Relaxed structures from a DFT study of interstitial S at the 30° Shockley partial in Si (Fd-3m)

They can include metastable forms and reference structures, such as a clean host or a free molecule. Learned potentials proposed many of the starting structures, and made any amorphous part.

The defect in the dipole's cell (SSi576), relaxed in r2SCAN:
577
Lattice="20.5541 -18.8822 0.9265 19.5229 18.8822 -0.7957 0 0 15.3992" pbc="T T T"
Si 11.99 9.038 -0.315
Si 27.567 9.817 -0.272
Si 25.381 6.665 -0.171
Si 25.361 9.014 -0.186
Si 14.228 9.824 -0.204
Si 14.251 12.194 -0.189
Si 16.548 3.536 -0.076
Si 23.218 3.526 -0.055
Si 16.497 5.893 -0.146
Si 23.17 5.879 -0.118
Si 18.724 6.669 -0.117
Si 18.705 9.026 -0.138
Si 20.93 9.805 -0.134
Si 20.94 12.162 -0.11
Si 23.16 12.945 -0.136
Si 16.499 12.959 -0.121
Si 16.561 15.318 -0.054
Si 23.198 15.302 -0.073
Si 21.01 2.739 -0.032
Si 18.807 16.107 -0.026
Si 12.379 -0.411 0.142
Si 18.9 -0.399 0.094
Si 25.451 -0.43 0.135
Si 14.548 0.392 0.074
Si 21.102 0.385 0.082
Si 27.601 0.385 0.097
Si 23.488 -3.559 0.239
Si 19.035 -2.752 0.19
Si 12.419 -2.779 0.266
Si 25.704 -2.779 0.284
Si 28.069 -6.678 0.419
Si 10.286 -6.04 0.43
Si 10.283 -3.731 0.432
Si 8.047 -6.733 0.549
Si 30.305 -5.846 0.52
Si 30.284 -3.462 0.458
Si 5.881 -2.776 0.665
Si 32.568 -2.705 0.804
Si 5.962 -0.395 0.844
Si 3.8 0.407 0.932
Si 39.578 -0.409 1.057
Si 37.394 0.399 1.108
Si 32.825 -0.367 1.242
Si 4.073 2.762 1.157
Si 6.339 3.529 1.242
Si 6.38 5.893 1.321
Si 33.12 3.603 1.413
Si 33.134 5.941 1.465
Si 8.628 6.647 1.524
Si 30.911 2.857 1.631
Si 28.701 6.702 1.594
Si 28.688 9.042 1.621
Si 10.873 9.842 1.587
Si 9.192 -0.627 1.712
Si 10.952 2.696 1.683
Si 13.135 5.885 1.685
Si 26.502 5.887 1.742
Si 15.353 9.039 1.735
Si 24.253 9.794 1.749
Si 13.174 3.521 1.767
Si 26.546 3.533 1.796
Si 19.839 5.881 1.818
Si 15.365 6.676 1.762
Si 22.058 6.661 1.808
Si 22.036 9.014 1.788
Si 17.588 9.813 1.783
Si 24.255 12.143 1.77
Si 17.606 12.172 1.806
Si 19.838 12.952 1.823
Si 17.674 2.746 1.874
Si 24.339 2.739 1.871
Si 19.891 3.527 1.882
Si 19.893 15.309 1.89
Si 22.119 16.104 1.875
Si 15.588 -0.399 2.05
Si 22.198 -0.409 2.03
Si 28.797 -0.393 1.988
Si 11.248 0.369 2.038
Si 17.791 0.393 2.018
Si 24.377 0.385 2.03
Si 17.978 -16.113 2.079
Si 20.202 -15.318 2.067
Si 20.245 -12.962 2.144
Si 20.153 -3.543 2.129
Si 15.717 -2.753 2.134
Si 22.364 -2.762 2.144
Si 15.822 -12.16 2.192
Si 22.473 -12.181 2.165
Si 15.817 -9.812 2.223
Si 22.482 -9.823 2.199
Si 18.032 -9.03 2.19
Si 18.003 -6.678 2.183
Si 24.694 -6.686 2.234
Si 13.565 -5.909 2.24
Si 20.217 -5.897 2.179
Si 13.521 -3.555 2.193
Si 26.875 -3.538 2.241
Si 30.878 0.599 2.242
Si 11.385 -9.072 2.339
Si 24.714 -9.046 2.251
Si 26.925 -5.9 2.316
Si 9.171 -2.887 2.323
Si 29.1 -2.719 2.323
Si 29.199 -9.855 2.411
Si 11.371 -6.733 2.365
Si 31.443 -6.66 2.472
Si 6.943 -5.962 2.493
Si 6.964 -3.623 2.539
Si 33.692 -5.895 2.655
Si 33.73 -3.529 2.712
Si 7.267 0.365 2.691
Si 36.008 -2.771 2.801
Si 2.736 -0.41 2.851
Si 0.55 0.398 2.898
Si 36.3 -0.417 3.014
Si 34.131 0.381 3.095
Si 7.485 2.706 3.149
Si 34.208 2.761 3.286
Si 32.027 6.711 3.41
Si 9.752 3.435 3.539
Si 29.794 3.708 3.524
Si 9.755 5.826 3.482
Si 29.788 6.016 3.532
Si 11.992 9.034 3.539
Si 11.989 6.654 3.584
Si 14.229 9.821 3.65
Si 27.582 9.801 3.575
Si 14.315 2.741 3.736
Si 27.654 2.763 3.724
Si 16.491 5.89 3.705
Si 23.179 5.88 3.732
Si 18.719 6.667 3.734
Si 25.392 6.667 3.676
Si 18.704 9.025 3.711
Si 25.367 9.017 3.663
Si 20.93 9.805 3.715
Si 14.25 12.191 3.668
Si 20.946 12.162 3.737
Si 23.169 12.946 3.711
Si 16.495 12.958 3.734
Si 21.018 2.742 3.819
Si 16.54 3.531 3.777
Si 23.229 3.527 3.794
Si 16.549 15.317 3.801
Si 23.222 15.304 3.771
Si 18.793 16.106 3.826
Si 18.923 -0.397 3.948
Si 21.117 0.389 3.946
Si 27.689 0.398 3.888
Si 21.289 -16.115 3.984
Si 16.891 -15.314 4.026
Si 23.529 -15.321 4.015
Si 19.038 -2.751 4.043
Si 12.223 -0.429 4.049
Si 25.511 -0.404 3.955
Si 14.434 0.39 3.957
Si 16.92 -12.959 4.099
Si 23.581 -12.962 4.093
Si 19.139 -12.172 4.077
Si 19.142 -9.816 4.111
Si 21.365 -9.035 4.12
Si 21.34 -6.679 4.111
Si 16.893 -5.894 4.109
Si 23.565 -5.901 4.144
Si 16.834 -3.542 4.061
Si 23.508 -3.545 4.085
Si 12.411 -2.775 4.123
Si 25.728 -2.752 4.131
Si 25.822 -12.187 4.163
Si 12.506 -9.84 4.235
Si 25.843 -9.821 4.189
Si 14.709 -9.032 4.158
Si 14.685 -6.683 4.154
Si 28.082 -9.04 4.307
Si 28.087 -6.66 4.264
Si 10.242 -5.919 4.286
Si 10.223 -3.558 4.296
Si 30.337 -3.451 4.301
Si 8.045 -6.734 4.4
Si 30.325 -5.839 4.359
Si 5.924 -2.795 4.505
Si 32.629 -2.731 4.644
Si 6.15 -0.433 4.628
Si 3.949 0.391 4.73
Si 30.935 0.605 4.705
Si 39.512 -0.408 4.936
Si 32.996 -0.4 4.996
Si 37.32 0.397 4.993
Si 4.097 2.755 4.994
Si 6.356 3.521 5.074
Si 33.141 3.611 5.232
Si 6.391 5.89 5.161
Si 33.143 5.948 5.309
Si 30.94 2.86 5.352
Si 8.635 6.65 5.368
Si 10.874 9.849 5.436
Si 10.924 2.682 5.549
Si 13.126 5.876 5.541
Si 28.698 6.714 5.497
Si 28.687 9.052 5.497
Si 13.158 3.507 5.623
Si 26.5 5.894 5.599
Si 15.359 6.668 5.614
Si 15.353 9.032 5.586
Si 22.036 9.014 5.637
Si 17.588 9.808 5.633
Si 24.252 9.792 5.598
Si 24.25 12.141 5.625
Si 28.997 -0.354 5.73
Si 17.679 2.75 5.722
Si 24.345 2.742 5.727
Si 19.897 3.531 5.731
Si 26.544 3.541 5.651
Si 19.842 5.884 5.667
Si 22.06 6.662 5.656
Si 17.611 12.167 5.653
Si 19.843 12.95 5.669
Si 19.902 15.307 5.73
Si 22.131 16.105 5.713
Si 17.81 0.397 5.849
Si 17.967 -16.116 5.934
Si 20.195 -15.317 5.921
Si 15.618 -0.399 5.86
Si 22.24 -0.403 5.884
Si 24.44 0.389 5.875
Si 20.241 -12.96 5.995
Si 15.829 -12.155 6.037
Si 22.471 -12.172 6.017
Si 22.487 -9.813 6.048
Si 18.036 -9.025 6.041
Si 18.007 -6.673 6.036
Si 20.223 -5.891 6.03
Si 13.526 -3.557 6.042
Si 20.163 -3.537 5.978
Si 15.72 -2.753 5.977
Si 22.379 -2.756 5.991
Si 11.09 0.35 5.989
Si 15.821 -9.807 6.073
Si 24.72 -9.033 6.101
Si 24.711 -6.669 6.082
Si 13.57 -5.91 6.083
Si 26.913 -3.511 6.083
Si 11.385 -9.071 6.164
Si 11.375 -6.735 6.166
Si 26.946 -5.878 6.16
Si 29.152 -2.689 6.153
Si 29.202 -9.849 6.258
Si 31.444 -6.65 6.326
Si 6.935 -5.963 6.346
Si 9.144 -2.876 6.302
Si 6.945 -3.626 6.418
Si 33.692 -5.893 6.515
Si 33.737 -3.526 6.587
Si 2.809 -0.409 6.637
Si 7.1 0.394 6.646
Si 36.003 -2.763 6.662
Si 0.626 0.4 6.687
Si 36.185 -0.399 6.904
Si 9.146 -0.624 6.96
Si 33.979 0.425 6.994
Si 7.455 2.725 7.019
Si 34.176 2.786 7.139
Si 9.748 5.834 7.335
Si 32.033 6.718 7.256
Si 9.736 3.445 7.395
Si 29.859 3.541 7.36
Si 29.836 5.903 7.377
Si 11.984 6.659 7.436
Si 11.99 9.041 7.39
Si 27.564 9.825 7.424
Si 25.384 6.665 7.529
Si 25.362 9.015 7.514
Si 14.231 9.82 7.5
Si 14.257 12.188 7.518
Si 14.328 2.741 7.582
Si 27.669 2.764 7.57
Si 16.547 3.539 7.625
Si 23.23 3.526 7.646
Si 16.497 5.895 7.555
Si 23.173 5.879 7.584
Si 18.723 6.672 7.584
Si 18.705 9.028 7.563
Si 20.93 9.806 7.566
Si 20.939 12.163 7.59
Si 23.16 12.946 7.563
Si 16.503 12.956 7.578
Si 16.569 15.314 7.643
Si 23.198 15.302 7.626
Si 27.863 0.419 7.682
Si 21.019 2.741 7.669
Si 18.815 16.107 7.668
Si 21.31 -16.114 7.821
Si 12.375 -0.41 7.844
Si 18.911 -0.396 7.8
Si 25.645 -0.395 7.772
Si 14.542 0.394 7.778
Si 21.12 0.387 7.79
Si 16.878 -15.314 7.879
Si 23.546 -15.321 7.851
Si 16.916 -12.957 7.949
Si 23.59 -12.961 7.934
Si 19.138 -12.171 7.927
Si 16.831 -3.536 7.91
Si 23.525 -3.535 7.93
Si 19.037 -2.749 7.889
Si 25.83 -12.19 8.005
Si 19.146 -9.814 7.96
Si 25.848 -9.82 8.035
Si 14.706 -9.032 8.007
Si 21.37 -9.031 7.97
Si 14.677 -6.683 8.005
Si 21.35 -6.673 7.958
Si 16.886 -5.89 7.958
Si 23.577 -5.893 7.991
Si 12.417 -2.778 7.966
Si 25.753 -2.747 7.972
Si 12.493 -9.819 8.084
Si 28.088 -6.653 8.115
Si 10.285 -6.037 8.129
Si 10.281 -3.729 8.132
Si 28.085 -9.035 8.155
Si 8.045 -6.727 8.247
Si 30.324 -5.825 8.214
Si 30.333 -3.433 8.159
Si 5.881 -2.776 8.364
Si 32.615 -2.712 8.515
Si 5.962 -0.394 8.542
Si 3.801 0.409 8.629
Si 39.612 -0.41 8.728
Si 37.44 0.402 8.759
Si 32.879 -0.371 8.932
Si 4.075 2.764 8.854
Si 6.34 3.531 8.94
Si 6.382 5.896 9.018
Si 33.134 3.617 9.105
Si 33.141 5.954 9.161
Si 8.629 6.652 9.222
Si 30.926 2.87 9.325
Si 28.699 6.728 9.291
Si 28.685 9.062 9.319
Si 10.872 9.857 9.289
Si 9.188 -0.627 9.415
Si 10.951 2.697 9.383
Si 13.135 5.887 9.386
Si 26.509 5.893 9.442
Si 15.354 9.039 9.44
Si 24.253 9.795 9.449
Si 13.172 3.522 9.468
Si 26.559 3.538 9.504
Si 19.84 5.883 9.517
Si 15.365 6.676 9.464
Si 22.059 6.662 9.507
Si 22.037 9.015 9.488
Si 17.588 9.814 9.485
Si 24.254 12.144 9.471
Si 17.606 12.174 9.509
Si 19.838 12.954 9.524
Si 17.676 2.748 9.572
Si 24.358 2.74 9.573
Si 19.894 3.528 9.579
Si 19.893 15.311 9.591
Si 22.119 16.105 9.575
Si 15.589 -0.397 9.748
Si 22.281 -0.401 9.706
Si 28.864 -0.381 9.696
Si 11.244 0.37 9.74
Si 17.793 0.395 9.715
Si 24.496 0.385 9.687
Si 17.996 -16.112 9.767
Si 20.215 -15.315 9.759
Si 20.251 -12.958 9.839
Si 20.166 -3.535 9.821
Si 15.718 -2.751 9.832
Si 22.382 -2.755 9.831
Si 15.83 -12.153 9.89
Si 22.479 -12.175 9.862
Si 15.822 -9.805 9.92
Si 22.488 -9.817 9.896
Si 18.037 -9.023 9.887
Si 24.72 -9.038 9.948
Si 18.01 -6.671 9.879
Si 24.705 -6.677 9.932
Si 13.566 -5.904 9.939
Si 20.226 -5.889 9.873
Si 13.522 -3.552 9.892
Si 26.896 -3.526 9.937
Si 30.947 0.597 9.915
Si 11.387 -9.064 10.038
Si 26.936 -5.889 10.014
Si 9.17 -2.887 10.024
Si 29.123 -2.708 10.021
Si 29.201 -9.847 10.109
Si 11.373 -6.727 10.064
Si 31.444 -6.638 10.18
Si 6.942 -5.96 10.194
Si 6.962 -3.621 10.24
Si 33.698 -5.889 10.361
Si 33.743 -3.522 10.436
Si 7.262 0.365 10.393
Si 36.025 -2.767 10.499
Si 2.735 -0.408 10.548
Si 0.55 0.4 10.592
Si 36.411 -0.424 10.671
Si 34.291 0.419 10.692
Si 7.483 2.707 10.849
Si 34.252 2.79 10.964
Si 32.038 6.723 11.108
Si 9.75 3.437 11.239
Si 29.798 3.747 11.195
Si 9.754 5.829 11.181
Si 29.791 6.047 11.221
Si 11.99 9.04 11.239
Si 11.987 6.657 11.283
Si 27.581 9.805 11.278
Si 14.315 2.74 11.434
Si 27.671 2.783 11.44
Si 16.492 5.889 11.405
Si 23.181 5.879 11.429
Si 18.719 6.668 11.433
Si 25.393 6.669 11.374
Si 18.704 9.026 11.412
Si 25.368 9.019 11.363
Si 14.228 9.825 11.352
Si 20.93 9.807 11.415
Si 14.248 12.196 11.374
Si 20.945 12.164 11.438
Si 23.169 12.948 11.411
Si 16.493 12.962 11.436
Si 21.022 2.742 11.513
Si 16.54 3.531 11.475
Si 23.232 3.525 11.489
Si 16.55 15.323 11.508
Si 23.22 15.306 11.472
Si 18.794 16.11 11.53
Si 18.944 -0.395 11.629
Si 21.146 0.388 11.614
Si 27.756 0.419 11.607
Si 21.29 -16.115 11.682
Si 16.926 -15.295 11.715
Si 23.53 -15.321 11.713
Si 19.046 -2.749 11.736
Si 12.224 -0.429 11.749
Si 25.562 -0.4 11.667
Si 14.434 0.389 11.655
Si 23.582 -12.963 11.791
Si 16.936 -12.942 11.794
Si 19.152 -12.164 11.773
Si 19.148 -9.809 11.808
Si 21.369 -9.032 11.817
Si 21.341 -6.676 11.807
Si 16.898 -5.89 11.805
Si 23.565 -5.902 11.84
Si 16.84 -3.538 11.756
Si 23.504 -3.543 11.777
Si 12.412 -2.775 11.823
Si 25.725 -2.761 11.824
Si 25.823 -12.187 11.86
Si 12.511 -9.83 11.933
Si 25.843 -9.82 11.887
Si 14.715 -9.025 11.856
Si 14.689 -6.677 11.851
Si 28.084 -9.035 12.005
Si 28.086 -6.654 11.967
Si 10.243 -5.919 11.987
Si 10.223 -3.558 11.996
Si 30.32 -3.4 12.024
Si 8.044 -6.731 12.101
Si 30.324 -5.804 12.068
Si 5.922 -2.795 12.207
Si 32.63 -2.66 12.342
Si 6.142 -0.432 12.331
Si 31.33 0.799 12.3
Si 3.937 0.391 12.436
Si 33.271 -0.363 12.604
Si 39.52 -0.404 12.639
Si 37.333 0.401 12.695
Si 4.092 2.755 12.696
Si 6.353 3.52 12.774
Si 33.2 3.662 12.921
Si 6.389 5.889 12.861
Si 30.992 2.985 13.01
Si 33.174 5.987 13.007
Si 8.633 6.65 13.067
Si 10.871 9.854 13.134
Si 10.924 2.683 13.248
Si 13.126 5.875 13.238
Si 28.698 6.712 13.198
Si 28.688 9.05 13.197
Si 13.158 3.506 13.322
Si 26.498 5.895 13.299
Si 15.359 6.668 13.313
Si 15.352 9.032 13.286
Si 22.036 9.014 13.336
Si 17.587 9.809 13.332
Si 24.252 9.792 13.298
Si 24.25 12.141 13.324
Si 17.68 2.748 13.418
Si 24.335 2.74 13.427
Si 19.896 3.528 13.426
Si 26.534 3.543 13.356
Si 19.842 5.882 13.364
Si 22.06 6.661 13.352
Si 17.609 12.169 13.354
Si 19.841 12.952 13.37
Si 19.899 15.31 13.434
Si 22.129 16.106 13.416
Si 17.819 0.395 13.535
Si 17.97 -16.112 13.634
Si 20.195 -15.321 13.622
Si 28.599 -0.533 13.634
Si 15.625 -0.399 13.552
Si 22.224 -0.406 13.568
Si 24.417 0.386 13.562
Si 20.237 -12.966 13.695
Si 22.463 -12.187 13.716
Si 15.854 -12.13 13.736
Si 22.47 -9.833 13.748
Si 18.045 -9.015 13.74
Si 18.01 -6.666 13.734
Si 20.224 -5.89 13.728
Si 13.528 -3.558 13.741
Si 20.161 -3.536 13.675
Si 15.723 -2.754 13.674
Si 22.375 -2.758 13.687
Si 11.091 0.35 13.688
Si 15.833 -9.789 13.772
Si 24.698 -9.067 13.8
Si 24.668 -6.718 13.782
Si 13.571 -5.91 13.782
Si 26.806 -3.621 13.786
Si 11.387 -9.073 13.865
Si 11.376 -6.737 13.866
Si 26.891 -5.958 13.865
Si 29.003 -2.823 13.872
Si 29.2 -9.849 13.957
Si 31.437 -6.642 14.026
Si 6.936 -5.964 14.049
Si 9.144 -2.877 14.002
Si 6.945 -3.626 14.119
S 30.634 -0.132 14.128
Si 33.681 -5.871 14.211
Si 33.719 -3.496 14.283
Si 2.794 -0.407 14.347
Si 7.098 0.393 14.346
Si 35.994 -2.754 14.366
Si 0.604 0.398 14.408
Si 36.203 -0.393 14.62
Si 9.146 -0.624 14.658
Si 34.012 0.437 14.72
Si 7.454 2.724 14.719
Si 34.179 2.797 14.844
Si 29.857 3.498 15.048
Si 9.747 5.833 15.034
Si 32.028 6.702 14.956
Si 9.736 3.445 15.095
Si 29.827 5.871 15.07
Si 11.984 6.657 15.133
Si 14.329 2.74 15.28
Si 27.648 2.732 15.264
Si 21.3 -16.116 15.528
Si 16.879 -15.31 15.581
Si 23.538 -15.326 15.555
Si 23.584 -12.968 15.636
Si 19.138 -12.174 15.629
Si 16.829 -3.539 15.61
Si 16.918 -12.954 15.651
Si 25.825 -12.199 15.707
Si 19.141 -9.819 15.662
Si 25.838 -9.833 15.736
Si 14.703 -9.038 15.708
Si 21.362 -9.041 15.671
Si 14.675 -6.687 15.706
Si 21.334 -6.686 15.661
Si 16.885 -5.893 15.659
Si 23.556 -5.914 15.694
Si 12.49 -9.831 15.785
Si 28.076 -9.052 15.858
